Relaxed structures from a DFT study of the reaction SiH4(g) → SiH3* + H* (dissociative adsorption; SiH3 goes to the C atom and H to the Si atom) at an atom of a step's edge and a top atom bonded to it (bare Si and bare C) on otherwise H-covered 4H-SiC(000-1) with bilayer steps

They can include metastable forms and reference structures, such as a clean host or a free molecule. Learned potentials proposed many of the starting structures, and made any amorphous part.

A slab (C80H74Si81), relaxed in r2SCAN+rVV10 with the first 96 atoms held:
235
Lattice="12.2996 0 0 0 21.3035 0 0 0 25" pbc="T T F"
H 0 0 6
H 3.075 0 6
H 6.15 0 6
H 9.225 0 6
H 1.537 2.663 6
H 4.612 2.663 6
H 7.687 2.663 6
H 10.762 2.663 6
H 0 5.326 6
H 3.075 5.326 6
H 6.15 5.326 6
H 9.225 5.326 6
H 1.537 7.989 6
H 4.612 7.989 6
H 7.687 7.989 6
H 10.762 7.989 6
H 0 10.652 6
H 3.075 10.652 6
H 6.15 10.652 6
H 9.225 10.652 6
H 1.537 13.315 6
H 4.612 13.315 6
H 7.687 13.315 6
H 10.762 13.315 6
H 0 15.978 6
H 3.075 15.978 6
H 6.15 15.978 6
H 9.225 15.978 6
H 1.537 18.641 6
H 4.612 18.641 6
H 7.687 18.641 6
H 10.762 18.641 6
Si 0 0 7.49
Si 3.075 0 7.49
Si 6.15 0 7.49
Si 9.225 0 7.49
Si 1.537 2.663 7.49
Si 4.612 2.663 7.49
Si 7.687 2.663 7.49
Si 10.762 2.663 7.49
Si 0 5.326 7.49
Si 3.075 5.326 7.49
Si 6.15 5.326 7.49
Si 9.225 5.326 7.49
Si 1.537 7.989 7.49
Si 4.612 7.989 7.49
Si 7.687 7.989 7.49
Si 10.762 7.989 7.49
Si 0 10.652 7.49
Si 3.075 10.652 7.49
Si 6.15 10.652 7.49
Si 9.225 10.652 7.49
Si 1.537 13.315 7.49
Si 4.612 13.315 7.49
Si 7.687 13.315 7.49
Si 10.762 13.315 7.49
Si 0 15.978 7.49
Si 3.075 15.978 7.49
Si 6.15 15.978 7.49
Si 9.225 15.978 7.49
Si 1.537 18.641 7.49
Si 4.612 18.641 7.49
Si 7.687 18.641 7.49
Si 10.762 18.641 7.49
C 0 1.775 8.117
C 3.075 1.775 8.117
C 6.15 1.775 8.117
C 9.225 1.775 8.117
C 1.537 4.438 8.117
C 4.612 4.438 8.117
C 7.687 4.438 8.117
C 10.762 4.438 8.117
C 0 7.101 8.117
C 3.075 7.101 8.117
C 6.15 7.101 8.117
C 9.225 7.101 8.117
C 1.537 9.764 8.117
C 4.612 9.764 8.117
C 7.687 9.764 8.117
C 10.762 9.764 8.117
C 0 12.427 8.117
C 3.075 12.427 8.117
C 6.15 12.427 8.117
C 9.225 12.427 8.117
C 1.537 15.09 8.117
C 4.612 15.09 8.117
C 7.687 15.09 8.117
C 10.762 15.09 8.117
C 0 17.753 8.117
C 3.075 17.753 8.117
C 6.15 17.753 8.117
C 9.225 17.753 8.117
C 1.537 20.416 8.117
C 4.612 20.416 8.117
C 7.687 20.416 8.117
C 10.762 20.416 8.117
Si 0 1.778 10.002
Si 3.075 1.778 10.002
Si 6.15 1.777 10.002
Si 9.225 1.777 10.002
Si 1.537 4.442 9.999
Si 4.611 4.44 9.997
Si 7.689 4.437 9.997
Si 10.763 4.44 9.998
Si 0.002 7.104 10.001
Si 3.069 7.113 10
Si 6.151 7.098 9.998
Si 9.229 7.102 9.997
Si 1.539 9.759 10.001
Si 4.589 9.771 10.007
Si 7.703 9.764 9.993
Si 10.769 9.761 10
Si 0.004 12.421 9.999
Si 3.079 12.422 10.003
Si 6.138 12.423 10.001
Si 9.227 12.424 9.997
Si 1.539 15.087 10.009
Si 4.612 15.088 10.009
Si 7.686 15.088 10.008
Si 10.764 15.088 10.008
Si 0.001 17.746 10.014
Si 3.075 17.745 10.014
Si 6.15 17.745 10.014
Si 9.225 17.746 10.014
Si 1.538 20.421 9.986
Si 4.612 20.421 9.986
Si 7.687 20.421 9.986
Si 10.762 20.421 9.986
C 1.538 0.889 10.591
C 4.612 0.889 10.591
C 7.687 0.889 10.591
C 10.762 0.888 10.59
C 0 3.554 10.591
C 3.075 3.555 10.592
C 6.149 3.555 10.592
C 9.225 3.554 10.591
C 1.537 6.214 10.583
C 4.611 6.218 10.582
C 7.69 6.214 10.581
C 10.762 6.215 10.583
C -0.001 8.872 10.632
C 3.064 8.871 10.627
C 6.16 8.869 10.628
C 9.228 8.871 10.631
C 1.538 11.532 10.63
C 4.61 11.543 10.642
C 7.688 11.535 10.627
C 10.762 11.532 10.63
C 0 14.194 10.629
C 3.075 14.196 10.629
C 6.15 14.196 10.628
C 9.225 14.195 10.628
C 0 19.536 10.567
C 3.075 19.536 10.567
C 6.15 19.536 10.567
C 9.225 19.536 10.567
C 1.537 16.866 10.664
C 4.612 16.866 10.664
C 7.688 16.866 10.664
C 10.763 16.866 10.664
H 1.537 0.883 11.692
H 4.612 0.882 11.692
H 7.688 0.882 11.692
H 10.762 0.882 11.692
H 0 3.558 11.692
H 3.074 3.558 11.693
H 6.15 3.555 11.693
H 9.225 3.557 11.693
H 1.54 6.205 11.682
H 4.586 6.201 11.682
H 7.71 6.191 11.679
H 10.762 6.199 11.683
H 0 19.583 11.661
H 3.075 19.583 11.661
H 6.15 19.583 11.661
H 9.225 19.583 11.661
Si 6.088 9.148 12.449
Si 0.01 8.866 12.514
Si 3.114 8.891 12.533
Si 9.226 8.871 12.507
Si 1.542 11.51 12.523
Si 7.692 11.546 12.512
Si 10.768 11.514 12.52
Si 0.002 14.17 12.517
Si 3.078 14.164 12.518
Si 6.147 14.17 12.517
Si 9.227 14.177 12.516
Si 4.607 11.475 12.575
Si 1.539 16.838 12.565
Si 4.612 16.839 12.565
Si 7.687 16.841 12.565
Si 10.764 16.842 12.565
H 6.208 7.268 13.039
H 3.073 7.468 13.008
H 9.193 7.469 13.045
H 12.295 7.461 13.035
C 1.542 9.732 13.119
C 7.688 9.74 13.117
C 10.76 9.729 13.121
C 0.001 12.394 13.117
C 3.071 12.393 13.125
C 6.153 12.398 13.12
C 9.233 12.398 13.118
C 1.54 15.045 13.115
C 4.612 15.048 13.115
C 7.687 15.048 13.114
C 10.765 15.049 13.115
C 4.604 9.727 13.161
C 0.002 17.598 13.314
C 3.075 17.598 13.314
C 6.15 17.598 13.314
C 9.225 17.599 13.313
H 0.004 18.689 13.302
H 3.074 18.688 13.302
H 6.149 18.689 13.302
H 9.225 18.689 13.302
H 6.92 5.334 14.243
H 1.555 9.74 14.218
H 10.763 9.735 14.22
H 7.639 9.772 14.213
H 0.003 12.401 14.217
H 3.059 12.395 14.225
H 6.169 12.403 14.221
H 9.226 12.406 14.218
H 1.539 15.033 14.216
H 4.613 15.034 14.216
H 7.687 15.036 14.215
H 10.764 15.038 14.216
Si 6.143 6.589 14.388
H 0.001 17.297 14.37
H 3.076 17.297 14.37
H 6.15 17.297 14.37
H 9.225 17.298 14.37
H 4.724 6.318 14.679
H 6.765 7.491 15.376

A slab (C80H74Si81), relaxed in r2SCAN+rVV10 with the first 96 atoms held:
235
Lattice="12.2996 0 0 0 21.3035 0 0 0 25" pbc="T T F"
H 0 0 6
H 3.075 0 6
H 6.15 0 6
H 9.225 0 6
H 1.537 2.663 6
H 4.612 2.663 6
H 7.687 2.663 6
H 10.762 2.663 6
H 0 5.326 6
H 3.075 5.326 6
H 6.15 5.326 6
H 9.225 5.326 6
H 1.537 7.989 6
H 4.612 7.989 6
H 7.687 7.989 6
H 10.762 7.989 6
H 0 10.652 6
H 3.075 10.652 6
H 6.15 10.652 6
H 9.225 10.652 6
H 1.537 13.315 6
H 4.612 13.315 6
H 7.687 13.315 6
H 10.762 13.315 6
H 0 15.978 6
H 3.075 15.978 6
H 6.15 15.978 6
H 9.225 15.978 6
H 1.537 18.641 6
H 4.612 18.641 6
H 7.687 18.641 6
H 10.762 18.641 6
Si 0 0 7.49
Si 3.075 0 7.49
Si 6.15 0 7.49
Si 9.225 0 7.49
Si 1.537 2.663 7.49
Si 4.612 2.663 7.49
Si 7.687 2.663 7.49
Si 10.762 2.663 7.49
Si 0 5.326 7.49
Si 3.075 5.326 7.49
Si 6.15 5.326 7.49
Si 9.225 5.326 7.49
Si 1.537 7.989 7.49
Si 4.612 7.989 7.49
Si 7.687 7.989 7.49
Si 10.762 7.989 7.49
Si 0 10.652 7.49
Si 3.075 10.652 7.49
Si 6.15 10.652 7.49
Si 9.225 10.652 7.49
Si 1.537 13.315 7.49
Si 4.612 13.315 7.49
Si 7.687 13.315 7.49
Si 10.762 13.315 7.49
Si 0 15.978 7.49
Si 3.075 15.978 7.49
Si 6.15 15.978 7.49
Si 9.225 15.978 7.49
Si 1.537 18.641 7.49
Si 4.612 18.641 7.49
Si 7.687 18.641 7.49
Si 10.762 18.641 7.49
C 0 1.775 8.117
C 3.075 1.775 8.117
C 6.15 1.775 8.117
C 9.225 1.775 8.117
C 1.537 4.438 8.117
C 4.612 4.438 8.117
C 7.687 4.438 8.117
C 10.762 4.438 8.117
C 0 7.101 8.117
C 3.075 7.101 8.117
C 6.15 7.101 8.117
C 9.225 7.101 8.117
C 1.537 9.764 8.117
C 4.612 9.764 8.117
C 7.687 9.764 8.117
C 10.762 9.764 8.117
C 0 12.427 8.117
C 3.075 12.427 8.117
C 6.15 12.427 8.117
C 9.225 12.427 8.117
C 1.537 15.09 8.117
C 4.612 15.09 8.117
C 7.687 15.09 8.117
C 10.762 15.09 8.117
C 0 17.753 8.117
C 3.075 17.753 8.117
C 6.15 17.753 8.117
C 9.225 17.753 8.117
C 1.537 20.416 8.117
C 4.612 20.416 8.117
C 7.687 20.416 8.117
C 10.762 20.416 8.117
Si 0 1.778 10.002
Si 3.075 1.779 10.002
Si 6.149 1.778 10.002
Si 9.225 1.777 10.002
Si 1.537 4.442 9.999
Si 4.611 4.441 10
Si 7.688 4.438 9.999
Si 10.763 4.44 9.998
Si 0.002 7.103 10
Si 3.07 7.109 10.001
Si 6.151 7.095 9.998
Si 9.228 7.101 9.999
Si 1.537 9.759 10
Si 4.585 9.772 10.002
Si 7.708 9.764 9.989
Si 10.769 9.761 9.999
Si 0.004 12.421 9.999
Si 3.077 12.423 10.003
Si 6.139 12.423 10
Si 9.229 12.424 9.997
Si 1.539 15.088 10.009
Si 4.612 15.088 10.009
Si 7.686 15.088 10.008
Si 10.764 15.088 10.008
Si 0.001 17.746 10.015
Si 3.075 17.745 10.015
Si 6.15 17.746 10.015
Si 9.225 17.746 10.014
Si 1.538 20.421 9.986
Si 4.613 20.421 9.986
Si 7.687 20.421 9.986
Si 10.762 20.422 9.986
C 1.538 0.889 10.591
C 4.612 0.889 10.591
C 7.687 0.889 10.591
C 10.762 0.889 10.591
C 0 3.554 10.591
C 3.075 3.555 10.592
C 6.149 3.554 10.591
C 9.225 3.554 10.591
C 1.537 6.214 10.583
C 4.614 6.22 10.587
C 7.687 6.216 10.586
C 10.763 6.214 10.583
C -0.001 8.872 10.632
C 3.063 8.871 10.623
C 6.158 8.871 10.621
C 9.229 8.872 10.631
C 1.538 11.532 10.63
C 4.609 11.543 10.642
C 7.688 11.533 10.628
C 10.763 11.532 10.63
C 0 14.193 10.629
C 3.075 14.196 10.63
C 6.151 14.195 10.629
C 9.225 14.194 10.629
C 0 19.537 10.568
C 3.075 19.536 10.567
C 6.15 19.536 10.568
C 9.225 19.536 10.568
C 1.537 16.866 10.664
C 4.613 16.866 10.664
C 7.688 16.865 10.664
C 10.762 16.866 10.664
H 1.538 0.883 11.692
H 4.613 0.882 11.692
H 7.687 0.883 11.692
H 10.763 0.883 11.692
H 0 3.558 11.692
H 3.074 3.558 11.693
H 6.15 3.555 11.693
H 9.226 3.556 11.693
H 1.539 6.203 11.682
H 4.609 6.21 11.688
H 7.689 6.202 11.688
H 10.765 6.198 11.682
H 0 19.583 11.662
H 3.075 19.583 11.661
H 6.15 19.583 11.662
H 9.225 19.583 11.661
Si 6.089 9.192 12.422
Si 0.01 8.864 12.515
Si 3.108 8.884 12.525
Si 9.233 8.86 12.507
Si 1.541 11.507 12.522
Si 7.695 11.543 12.513
Si 10.77 11.511 12.52
Si 0.003 14.168 12.517
Si 3.078 14.164 12.519
Si 6.148 14.169 12.517
Si 9.227 14.175 12.517
Si 4.607 11.48 12.572
Si 1.539 16.837 12.566
Si 4.613 16.838 12.566
Si 7.688 16.84 12.565
Si 10.763 16.84 12.565
H 3.074 7.467 13.009
H 9.224 7.462 13.036
H 12.296 7.46 13.034
C 1.543 9.731 13.118
C 4.603 9.722 13.149
C 7.688 9.723 13.121
C 10.762 9.73 13.12
C 0.002 12.393 13.116
C 3.071 12.392 13.126
C 6.155 12.394 13.121
C 9.234 12.394 13.12
C 1.54 15.044 13.116
C 4.613 15.045 13.116
C 7.688 15.046 13.115
C 10.765 15.046 13.116
C 0.002 17.596 13.314
C 3.076 17.596 13.314
C 6.15 17.597 13.314
C 9.226 17.597 13.313
H 0.003 18.687 13.3
H 3.076 18.686 13.3
H 6.15 18.687 13.3
H 9.226 18.688 13.3
H 1.558 9.736 14.217
H 10.764 9.733 14.22
H 7.626 9.754 14.215
H 0.003 12.4 14.217
H 3.059 12.393 14.227
H 6.17 12.401 14.222
H 9.228 12.402 14.22
H 1.539 15.032 14.216
H 4.613 15.032 14.217
H 7.688 15.034 14.216
H 10.764 15.035 14.216
H 0.001 17.298 14.371
H 3.076 17.297 14.371
H 6.15 17.298 14.371
H 9.226 17.299 14.371
H 5.764 7.225 14.705
H 3.741 8.141 15.715
Si 5.197 7.949 15.873
H 5.907 9.231 16.075
H 5.433 7.1 17.075

A slab (C80H74Si81), relaxed in r2SCAN+rVV10 with the first 96 atoms held:
235
Lattice="12.2996 0 0 0 21.3035 0 0 0 25" pbc="T T F"
H 0 0 6
H 3.075 0 6
H 6.15 0 6
H 9.225 0 6
H 1.537 2.663 6
H 4.612 2.663 6
H 7.687 2.663 6
H 10.762 2.663 6
H 0 5.326 6
H 3.075 5.326 6
H 6.15 5.326 6
H 9.225 5.326 6
H 1.537 7.989 6
H 4.612 7.989 6
H 7.687 7.989 6
H 10.762 7.989 6
H 0 10.652 6
H 3.075 10.652 6
H 6.15 10.652 6
H 9.225 10.652 6
H 1.537 13.315 6
H 4.612 13.315 6
H 7.687 13.315 6
H 10.762 13.315 6
H 0 15.978 6
H 3.075 15.978 6
H 6.15 15.978 6
H 9.225 15.978 6
H 1.537 18.641 6
H 4.612 18.641 6
H 7.687 18.641 6
H 10.762 18.641 6
Si 0 0 7.49
Si 3.075 0 7.49
Si 6.15 0 7.49
Si 9.225 0 7.49
Si 1.537 2.663 7.49
Si 4.612 2.663 7.49
Si 7.687 2.663 7.49
Si 10.762 2.663 7.49
Si 0 5.326 7.49
Si 3.075 5.326 7.49
Si 6.15 5.326 7.49
Si 9.225 5.326 7.49
Si 1.537 7.989 7.49
Si 4.612 7.989 7.49
Si 7.687 7.989 7.49
Si 10.762 7.989 7.49
Si 0 10.652 7.49
Si 3.075 10.652 7.49
Si 6.15 10.652 7.49
Si 9.225 10.652 7.49
Si 1.537 13.315 7.49
Si 4.612 13.315 7.49
Si 7.687 13.315 7.49
Si 10.762 13.315 7.49
Si 0 15.978 7.49
Si 3.075 15.978 7.49
Si 6.15 15.978 7.49
Si 9.225 15.978 7.49
Si 1.537 18.641 7.49
Si 4.612 18.641 7.49
Si 7.687 18.641 7.49
Si 10.762 18.641 7.49
C 0 1.775 8.117
C 3.075 1.775 8.117
C 6.15 1.775 8.117
C 9.225 1.775 8.117
C 1.537 4.438 8.117
C 4.612 4.438 8.117
C 7.687 4.438 8.117
C 10.762 4.438 8.117
C 0 7.101 8.117
C 3.075 7.101 8.117
C 6.15 7.101 8.117
C 9.225 7.101 8.117
C 1.537 9.764 8.117
C 4.612 9.764 8.117
C 7.687 9.764 8.117
C 10.762 9.764 8.117
C 0 12.427 8.117
C 3.075 12.427 8.117
C 6.15 12.427 8.117
C 9.225 12.427 8.117
C 1.537 15.09 8.117
C 4.612 15.09 8.117
C 7.687 15.09 8.117
C 10.762 15.09 8.117
C 0 17.753 8.117
C 3.075 17.753 8.117
C 6.15 17.753 8.117
C 9.225 17.753 8.117
C 1.537 20.416 8.117
C 4.612 20.416 8.117
C 7.687 20.416 8.117
C 10.762 20.416 8.117
Si 0 1.778 10.002
Si 3.075 1.779 10.002
Si 6.149 1.778 10.002
Si 9.225 1.777 10.002
Si 1.537 4.442 9.999
Si 4.611 4.441 9.999
Si 7.688 4.438 9.999
Si 10.763 4.44 9.998
Si 0.002 7.104 10
Si 3.07 7.11 10.001
Si 6.151 7.095 9.998
Si 9.228 7.101 9.999
Si 1.537 9.759 10
Si 4.585 9.772 10.004
Si 7.708 9.764 9.99
Si 10.769 9.761 9.999
Si 0.004 12.421 9.999
Si 3.078 12.422 10.003
Si 6.138 12.423 10.001
Si 9.229 12.424 9.997
Si 1.539 15.088 10.009
Si 4.612 15.088 10.009
Si 7.687 15.088 10.008
Si 10.764 15.088 10.008
Si 0.001 17.746 10.015
Si 3.075 17.745 10.015
Si 6.15 17.745 10.015
Si 9.225 17.746 10.014
Si 1.538 20.421 9.986
Si 4.613 20.421 9.986
Si 7.687 20.421 9.986
Si 10.762 20.421 9.986
C 1.538 0.889 10.591
C 4.612 0.889 10.591
C 7.687 0.889 10.591
C 10.762 0.888 10.591
C 0 3.554 10.591
C 3.075 3.555 10.592
C 6.149 3.555 10.592
C 9.225 3.554 10.591
C 1.537 6.214 10.583
C 4.613 6.22 10.586
C 7.687 6.216 10.586
C 10.763 6.214 10.583
C -0.001 8.872 10.632
C 3.063 8.87 10.623
C 6.158 8.87 10.622
C 9.229 8.872 10.631
C 1.538 11.532 10.629
C 4.609 11.543 10.644
C 7.688 11.533 10.628
C 10.763 11.532 10.63
C 0 14.194 10.629
C 3.075 14.195 10.63
C 6.151 14.195 10.628
C 9.225 14.194 10.629
C 0 19.537 10.568
C 3.075 19.536 10.567
C 6.15 19.536 10.568
C 9.225 19.536 10.567
C 1.538 16.866 10.665
C 4.613 16.866 10.665
C 7.688 16.865 10.664
C 10.763 16.866 10.664
H 1.538 0.883 11.692
H 4.613 0.882 11.692
H 7.687 0.883 11.692
H 10.763 0.883 11.692
H 0 3.558 11.692
H 3.074 3.558 11.693
H 6.15 3.555 11.693
H 9.226 3.556 11.693
H 1.539 6.203 11.682
H 4.608 6.21 11.687
H 7.69 6.202 11.687
H 10.765 6.198 11.682
H 0 19.583 11.662
H 3.075 19.583 11.661
H 6.15 19.583 11.662
H 9.225 19.583 11.661
Si 6.089 9.19 12.425
Si 0.011 8.865 12.514
Si 3.108 8.883 12.527
Si 9.233 8.862 12.507
Si 1.541 11.508 12.521
Si 7.697 11.544 12.512
Si 10.771 11.512 12.52
Si 0.003 14.169 12.517
Si 3.078 14.163 12.519
Si 6.148 14.17 12.515
Si 9.227 14.176 12.517
Si 4.608 11.478 12.576
Si 1.54 16.837 12.566
Si 4.613 16.837 12.566
Si 7.688 16.84 12.566
Si 10.764 16.841 12.565
H 3.066 7.466 13.01
H 9.225 7.463 13.036
H 12.295 7.461 13.034
C 1.543 9.732 13.117
C 4.603 9.719 13.15
C 7.689 9.725 13.122
C 10.763 9.731 13.12
C 0.003 12.394 13.116
C 3.07 12.391 13.126
C 6.156 12.395 13.118
C 9.235 12.396 13.12
C 1.54 15.044 13.116
C 4.613 15.045 13.116
C 7.688 15.046 13.115
C 10.765 15.047 13.116
C 0.002 17.596 13.314
C 3.076 17.595 13.314
C 6.15 17.597 13.314
C 9.226 17.598 13.314
H 0.004 18.687 13.3
H 3.076 18.686 13.3
H 6.149 18.687 13.299
H 9.225 18.688 13.3
H 1.557 9.738 14.216
H 10.764 9.734 14.22
H 7.628 9.758 14.215
H 0.004 12.4 14.217
H 3.054 12.396 14.226
H 6.186 12.412 14.218
H 9.227 12.403 14.22
H 1.54 15.032 14.217
H 4.614 15.03 14.217
H 7.686 15.033 14.216
H 10.764 15.036 14.216
H 0.001 17.298 14.371
H 3.076 17.296 14.371
H 6.15 17.299 14.371
H 9.226 17.299 14.371
H 4.547 10.749 16.236
H 4.397 13.166 16.35
H 6.518 12.08 16.714
Si 5.053 11.961 16.918
H 4.772 11.901 18.373
